Relaxed surfaces of N4Be6B (R3m)

Miller indices refer to the conventional cell with roughly a = 2.9 Å, c = 62.1 Å. A slab's termination, or an adsorbate's site, needn't be the most stable one. Unless it was free, the lattice is the bulk crystal's, which may come from another functional.

A (01-12) slab (10 B, 60 Be and 40 N atoms), relaxed in r2SCAN with the first 39 atoms held:
110
Lattice="2.872 0 0 0 20.8722 0 0 0 26.1609" pbc="T T F"
Be 0 18.009 10.918
N 0 20.341 11.104
B 0 1.235 11.245
Be 1.436 11.446 11.227
N 1.436 13.098 11.359
Be 1.436 14.762 11.491
Be 0 6.554 11.669
N 0 8.205 11.8
Be 0 9.87 11.933
Be 1.436 0.434 12.013
Be 1.436 3.356 12.246
N 1.436 5.709 12.433
Be 0 16.208 12.438
Be 1.436 8.181 12.63
N 0 17.857 12.57
Be 0 19.54 12.704
N 1.436 10.536 12.818
B 0 1.611 12.938
Be 1.436 13.007 13.015
N 0 3.252 13.069
Be 0 4.909 13.201
N 1.436 15.362 13.202
Be 1.436 17.811 13.398
N 1.436 20.143 13.583
B 1.436 1.037 13.724
Be 0 11.249 13.706
N 0 12.9 13.838
Be 0 14.564 13.971
Be 1.436 6.356 14.148
N 1.436 8.008 14.28
Be 1.436 9.672 14.412
Be 0 0.236 14.492
Be 0 3.159 14.725
N 0 5.512 14.913
Be 1.436 16.01 14.918
N 1.436 17.66 15.049
Be 0 7.983 15.109
Be 1.436 19.342 15.183
N 0 10.338 15.297
N 0 8.523 6.944
Be 0 6.963 7.015
Be 0 10.095 7.154
Be 1.436 4.262 7.438
N 1.436 6.02 7.603
Be 1.436 8.616 7.719
N 0 18.2 7.692
Be 0 16.641 7.751
B 0 2.095 7.927
N 0 3.708 7.918
N 1.436 10.841 7.868
Be 0 19.821 7.913
B 1.436 1.291 8.11
Be 1.436 13.911 8.287
Be 0 5.358 8.433
N 1.436 15.674 8.356
Be 1.436 18.242 8.444
Be 0 11.715 8.47
N 1.436 20.557 8.502
N 0 13.363 8.783
Be 0 15.046 9.186
Be 1.436 6.796 9.301
Be 0 0.929 9.376
N 1.436 8.433 9.391
Be 1.436 10.123 9.466
Be 0 3.271 9.625
N 0 5.95 10.02
Be 1.436 16.467 10.046
N 1.436 18.091 10.115
Be 0 8.381 10.175
Be 1.436 19.807 10.199
N 0 10.824 10.387
B 1.436 1.886 10.542
N 1.436 3.442 10.524
Be 0 12.962 10.503
Be 1.436 5.087 10.742
N 0 15.612 10.777
B 1.436 1.395 15.421
Be 0 12.859 15.468
N 1.436 3.009 15.558
Be 1.436 4.706 15.715
N 0 15.107 15.655
Be 0 17.894 15.965
N 0 19.902 15.995
Be 1.436 11.086 16.102
B 0 0.724 16.252
N 1.436 12.696 16.267
Be 1.436 14.336 16.376
Be 0 6.144 16.814
Be 0 9.581 16.82
N 0 7.88 16.863
Be 1.436 20.484 17.125
Be 1.436 2.753 17.239
Be 0 15.733 17.268
N 1.436 5.23 17.367
Be 1.436 8.262 17.463
N 1.436 10.107 17.716
N 0 17.371 17.688
B 0 1.154 17.9
Be 0 4.364 17.945
Be 1.436 12.597 17.93
N 0 2.747 18.091
N 1.436 14.995 18.077
Be 1.436 16.912 18.17
Be 0 10.949 18.441
Be 0 19.048 18.431
N 1.436 19.779 18.628
N 0 12.511 18.691
Be 0 14.111 18.667
B 1.436 0.45 18.886
Be 0 1.675 19.607

A (11-20) slab (16 B, 96 Be and 64 N atoms), relaxed in r2SCAN:
176
Lattice="4.9745 0 0 1.6582 20.8062 0 0 0 23.4721" pbc="T T F"
B 4.89 1.407 6.109
Be 1.716 1.746 6.106
B 3.499 2.312 6.48
N 3.294 3.865 6.634
N 5.161 8.674 6.714
N 3.128 13.383 6.703
N 4.988 18.222 6.72
N 6.45 20.774 6.708
Be 5.476 7.1 6.783
Be 2.84 14.979 6.807
Be 5.132 19.856 6.847
Be 1.745 4.299 6.861
Be 3.346 5.429 6.882
N 1.728 6.028 6.924
Be 1.701 9.141 6.912
Be 1.615 12.963 6.907
N 1.573 16.025 6.906
Be 4.952 16.634 6.887
Be 1.544 17.79 6.883
Be 5.089 10.259 6.979
N 1.66 11.016 6.987
Be 3.194 11.809 6.979
Be 2.591 19.931 7.509
Be 4.264 1.147 7.81
B 2.453 1.493 7.88
Be 4.129 3.59 8.043
B 0.926 2.208 8.061
N 0.818 3.77 8.122
N 4.204 6.296 8.142
Be 2.523 6.948 8.125
Be 4.229 8.416 8.117
Be 4.059 13.678 8.106
Be 5.753 15.124 8.11
N 4.052 15.722 8.074
N 2.511 18.309 8.08
Be 4.151 18.359 8.132
N 4.043 20.619 8.067
N 2.576 8.623 8.155
N 4.146 11.029 8.182
N 5.714 13.44 8.153
Be 2.512 16.621 8.222
Be 0.794 5.453 8.259
Be 2.563 10.294 8.365
Be 5.732 11.78 8.362
Be 1.533 0.232 9.439
B 5.002 1.543 9.452
B 3.311 2.115 9.482
N 3.324 3.743 9.536
Be 1.692 18.543 9.534
Be 5.021 20.016 9.525
Be 1.665 3.619 9.585
Be 3.305 5.406 9.577
Be 4.988 6.936 9.643
Be 1.695 8.504 9.601
N 5.012 8.583 9.602
N 3.28 13.485 9.596
Be 1.623 13.623 9.599
Be 3.309 15.146 9.626
N 4.991 18.314 9.57
N 1.678 6.209 9.656
Be 4.978 10.227 9.664
N 1.659 11.024 9.689
Be 3.313 11.853 9.67
N 1.638 15.829 9.652
Be 5.059 16.688 9.69
N 6.571 20.687 9.779
B 2.443 1.516 10.906
N 4.037 20.629 10.885
Be 4.195 1.019 10.961
B 0.829 2.141 10.976
N 0.83 3.745 11.036
Be 4.146 3.785 10.989
Be 0.868 5.402 11.017
N 4.159 6.134 11.005
Be 2.504 6.913 11.039
N 2.516 8.583 11.031
Be 4.162 8.596 11.024
Be 2.472 10.263 11.041
N 4.145 11.018 11.007
Be 5.827 11.811 11.041
Be 4.134 13.532 11.017
N 5.781 13.473 11.033
N 4.145 15.887 11.002
Be 2.445 16.692 11.018
N 2.462 18.332 11.017
Be 4.122 18.392 10.997
Be 5.801 15.143 11.059
Be 2.403 20.015 11.147
Be 4.891 20.015 12.325
N 3.317 3.745 12.436
Be 4.991 6.913 12.433
Be 1.674 8.596 12.448
N 5.003 8.583 12.441
Be 4.96 10.263 12.431
Be 3.34 11.811 12.431
N 3.294 13.473 12.439
Be 3.314 15.143 12.413
Be 1.708 1.019 12.511
B 3.316 2.141 12.496
Be 1.659 3.785 12.483
Be 3.356 5.402 12.455
N 1.672 6.134 12.467
N 1.658 11.018 12.465
Be 1.647 13.532 12.455
N 1.657 15.887 12.47
Be 4.933 16.692 12.454
N 4.95 18.332 12.455
Be 1.634 18.392 12.475
B 4.93 1.516 12.566
N 6.525 20.629 12.587
N 4.084 20.687 13.693
N 4.166 6.209 13.816
Be 2.501 6.936 13.829
Be 2.491 10.227 13.808
N 4.146 11.024 13.783
Be 5.8 11.853 13.802
Be 5.796 15.146 13.847
N 4.125 15.829 13.82
Be 2.572 16.688 13.782
Be 4.152 3.619 13.887
N 0.837 3.743 13.936
Be 0.818 5.406 13.895
Be 4.182 8.504 13.871
N 2.525 8.583 13.871
N 5.768 13.485 13.876
Be 4.111 13.623 13.873
N 2.503 18.314 13.902
Be 4.179 18.543 13.938
Be 2.534 20.016 13.947
Be 4.021 0.232 14.033
B 2.514 1.543 14.021
B 0.824 2.115 13.99
Be 5.051 10.294 15.107
Be 3.245 11.78 15.11
Be 3.281 5.453 15.213
N 1.716 6.296 15.33
Be 5.01 6.948 15.347
N 5.063 8.623 15.317
N 1.659 11.029 15.29
N 3.226 13.44 15.319
Be 5 16.621 15.25
Be 1.663 18.359 15.34
B 3.414 2.208 15.411
Be 1.642 3.59 15.429
N 3.306 3.77 15.35
Be 1.742 8.416 15.355
Be 1.572 13.678 15.366
Be 3.266 15.124 15.362
N 1.565 15.722 15.398
N 4.998 18.309 15.392
N 6.53 20.619 15.405
B 4.94 1.493 15.592
Be 1.777 1.147 15.662
Be 5.078 19.931 15.963
N 4.215 6.028 16.548
Be 2.601 10.259 16.493
N 4.147 11.016 16.485
Be 5.681 11.809 16.493
Be 4.232 4.299 16.611
Be 0.858 5.429 16.59
Be 4.188 9.141 16.56
Be 4.102 12.963 16.565
N 4.06 16.025 16.566
Be 2.465 16.634 16.585
Be 4.031 17.79 16.589
Be 2.645 19.856 16.625
Be 2.989 7.1 16.689
Be 5.327 14.979 16.665
N 0.807 3.865 16.838
N 2.674 8.674 16.758
N 5.615 13.383 16.769
N 2.5 18.222 16.752
N 3.963 20.774 16.764
B 1.012 2.312 16.992
B 2.403 1.407 17.364
Be 4.203 1.746 17.366

A (01-12) slab (10 B, 60 Be and 40 N atoms), relaxed in r2SCAN with the first 39 atoms held:
110
Lattice="2.872 0 0 0 20.8722 0 0 0 25.6393" pbc="T T F"
N 1.436 3.45 10.59
Be 1.436 5.107 10.722
N 0 15.56 10.723
Be 0 18.009 10.918
N 0 20.341 11.104
B 0 1.235 11.245
Be 1.436 11.446 11.227
N 1.436 13.098 11.359
Be 1.436 14.762 11.491
Be 0 6.554 11.669
N 0 8.205 11.8
Be 0 9.87 11.933
Be 1.436 0.434 12.013
Be 1.436 3.356 12.246
N 1.436 5.709 12.433
Be 0 16.208 12.438
Be 1.436 8.181 12.63
N 0 17.857 12.57
Be 0 19.54 12.704
N 1.436 10.536 12.818
B 0 1.611 12.938
Be 1.436 13.007 13.015
N 0 3.252 13.069
Be 0 4.909 13.201
N 1.436 15.362 13.202
Be 1.436 17.811 13.398
N 1.436 20.143 13.583
B 1.436 1.037 13.724
Be 0 11.249 13.706
N 0 12.9 13.838
Be 0 14.564 13.971
Be 1.436 6.356 14.148
N 1.436 8.008 14.28
Be 1.436 9.672 14.412
Be 0 0.236 14.492
Be 0 3.159 14.725
N 0 5.512 14.913
Be 1.436 16.01 14.918
N 1.436 17.66 15.049
Be 1.436 1.41 6.603
N 0 8.507 6.937
Be 0 6.943 6.981
Be 0 10.078 7.146
Be 1.436 4.162 7.465
N 1.436 6.005 7.593
Be 1.436 8.593 7.711
Be 0 16.651 7.723
N 0 18.211 7.692
B 0 2.031 7.789
Be 0 19.84 7.778
N 1.436 10.831 7.862
N 0 3.694 8.09
Be 1.436 13.892 8.256
N 1.436 15.669 8.319
Be 0 5.354 8.397
Be 1.436 18.27 8.45
B 1.436 1.362 8.506
Be 0 11.703 8.453
N 1.436 20.532 8.626
N 0 13.351 8.759
Be 0 15.031 9.132
Be 1.436 6.788 9.273
Be 0 0.625 9.437
N 1.436 8.423 9.387
Be 1.436 10.117 9.46
Be 0 3.455 9.75
N 0 5.936 10.017
Be 1.436 16.435 10.015
N 1.436 18.064 10.125
Be 0 8.385 10.172
Be 1.436 19.749 10.234
B 1.436 1.827 10.406
N 0 10.815 10.387
Be 0 12.978 10.495
Be 0 7.747 15.109
Be 1.436 19.336 15.069
N 0 10.398 15.27
B 1.436 1.402 15.493
N 1.436 3.029 15.536
Be 0 12.792 15.455
N 0 15.132 15.648
Be 1.436 4.732 15.735
Be 0 17.881 15.943
N 0 19.9 15.961
Be 1.436 11.094 16.081
B 0 0.784 16.34
N 1.436 12.705 16.263
Be 1.436 14.33 16.348
Be 0 9.578 16.749
Be 0 6.162 16.934
N 0 7.881 16.866
Be 1.436 20.424 16.908
Be 1.436 2.852 17.215
Be 0 15.722 17.241
N 1.436 5.266 17.394
Be 1.436 8.29 17.452
N 1.436 10.112 17.684
N 0 17.36 17.681
Be 1.436 12.575 17.918
N 0 2.809 18.027
Be 0 4.37 17.996
N 1.436 15.011 18.072
B 0 1.305 18.198
Be 1.436 16.85 18.159
Be 0 19.02 18.258
Be 0 10.935 18.403
N 1.436 19.787 18.486
B 1.436 0.35 18.696
N 0 12.504 18.677
Be 0 14.102 18.651

A (10-11) slab (10 B, 60 Be and 40 N atoms), relaxed in r2SCAN with the first 41 atoms held:
110
Lattice="2.872 0 0 -1.436 20.8228 0 0 0 26.4509" pbc="T T F"
B 1.436 1.733 11.033
N 0 20.785 11.104
Be 0 18.448 11.197
N 0 15.993 11.295
Be 0 13.632 11.389
N 0 11.155 11.488
Be 0 8.794 11.582
N 0 6.317 11.681
Be 0 3.958 11.775
Be 0 1.029 11.891
N 1.436 13.624 12.219
Be 1.436 15.292 12.153
Be 1.436 11.969 12.285
Be 1.436 5.614 12.538
N 1.436 3.953 12.604
B 1.436 2.308 12.67
Be 0 20.181 12.788
Be 0 16.841 12.921
N 0 18.494 12.855
N 0 8.819 13.24
Be 0 10.487 13.174
Be 0 7.164 13.306
B 0 1.832 13.519
N 0 0.062 13.589
Be 1.436 18.547 13.682
N 1.436 16.092 13.78
Be 1.436 13.731 13.874
N 1.436 11.254 13.973
Be 1.436 8.893 14.067
N 1.436 6.416 14.166
Be 1.436 4.057 14.26
Be 1.436 1.128 14.377
Be 0 15.391 14.638
N 0 13.723 14.704
Be 0 12.068 14.77
Be 0 5.713 15.024
N 0 4.052 15.09
B 0 2.407 15.155
N 1.436 18.593 15.34
Be 1.436 20.28 15.273
Be 1.436 16.94 15.406
N 0 6.117 6.965
Be 0 4.494 7.054
Be 0 7.606 7.202
N 1.436 3.799 7.548
B 1.436 2.381 7.799
Be 1.436 5.984 7.777
N 0 18.306 7.952
Be 0 19.865 8.021
Be 0 16.74 8.144
N 0 8.798 8.181
B 0 1.562 8.296
Be 0 10.348 8.434
N 1.436 20.76 8.596
Be 1.436 18.216 8.725
N 1.436 16.01 8.86
Be 1.436 8.466 9.025
N 1.436 11.221 9.074
Be 1.436 13.027 9.119
Be 1.436 0.894 9.332
Be 1.436 4.248 9.297
N 1.436 6.082 9.414
Be 0 15.196 9.547
N 0 13.482 9.671
Be 0 11.818 9.93
B 0 2.313 10.069
N 0 3.837 10.108
Be 0 5.623 10.068
Be 1.436 20.069 10.29
Be 1.436 16.738 10.449
N 1.436 18.418 10.408
N 1.436 8.713 10.722
Be 1.436 10.343 10.701
Be 1.436 7.014 10.814
Be 1.436 10.596 15.621
N 1.436 8.921 15.749
Be 1.436 7.251 15.8
N 1.436 0.178 16.015
B 1.436 1.848 16.059
N 0 16.176 16.227
Be 0 18.807 16.227
Be 0 13.758 16.338
N 0 11.287 16.411
Be 0 9.221 16.549
N 0 6.412 16.613
Be 0 4.152 16.779
Be 0 0.756 17.023
Be 1.436 15.42 17.035
N 1.436 13.784 17.126
Be 1.436 12.102 17.243
Be 1.436 5.752 17.543
B 1.436 2.522 17.599
N 1.436 4.075 17.669
Be 0 16.929 17.754
N 0 18.646 17.989
Be 0 7.255 18.085
N 0 8.992 18.279
Be 0 10.659 18.43
Be 1.436 18.154 18.517
Be 0 20.336 18.5
N 0 0.326 18.618
N 1.436 16.377 18.633
B 0 1.838 18.713
Be 1.436 8.518 18.74
Be 1.436 13.792 18.811
N 1.436 11.583 18.92
Be 1.436 3.209 19.253
Be 0 15.516 19.335
Be 0 12.4 19.556
N 0 13.978 19.576

A (0001) slab (2 B, 12 Be and 8 N atoms), relaxed in r2SCAN with the first 11 atoms held:
22
Lattice="2.872 0 0 -1.436 2.4872 0 0 0 32.6022" pbc="T T F"
Be 0 1.658 11.554
N 1.436 0.829 12.288
Be 0 0 13.07
N 0 0 14.726
Be 1.436 0.829 14.767
Be 0 0 16.396
N 1.436 0.829 17.13
Be 0 1.658 17.912
Be 1.436 0.829 19.587
N 0 1.658 19.567
Be 0 1.658 21.255
Be 0 0 6.708
N 1.436 0.829 7.434
Be 0 1.658 8.228
Be 1.436 0.829 9.937
N 0 1.658 9.884
N 1.436 0.829 21.931
Be 0 0 22.964
B 1.436 0.829 23.682
B 0 1.658 24.302
N 0 1.658 25.825
Be 0 0 26.036
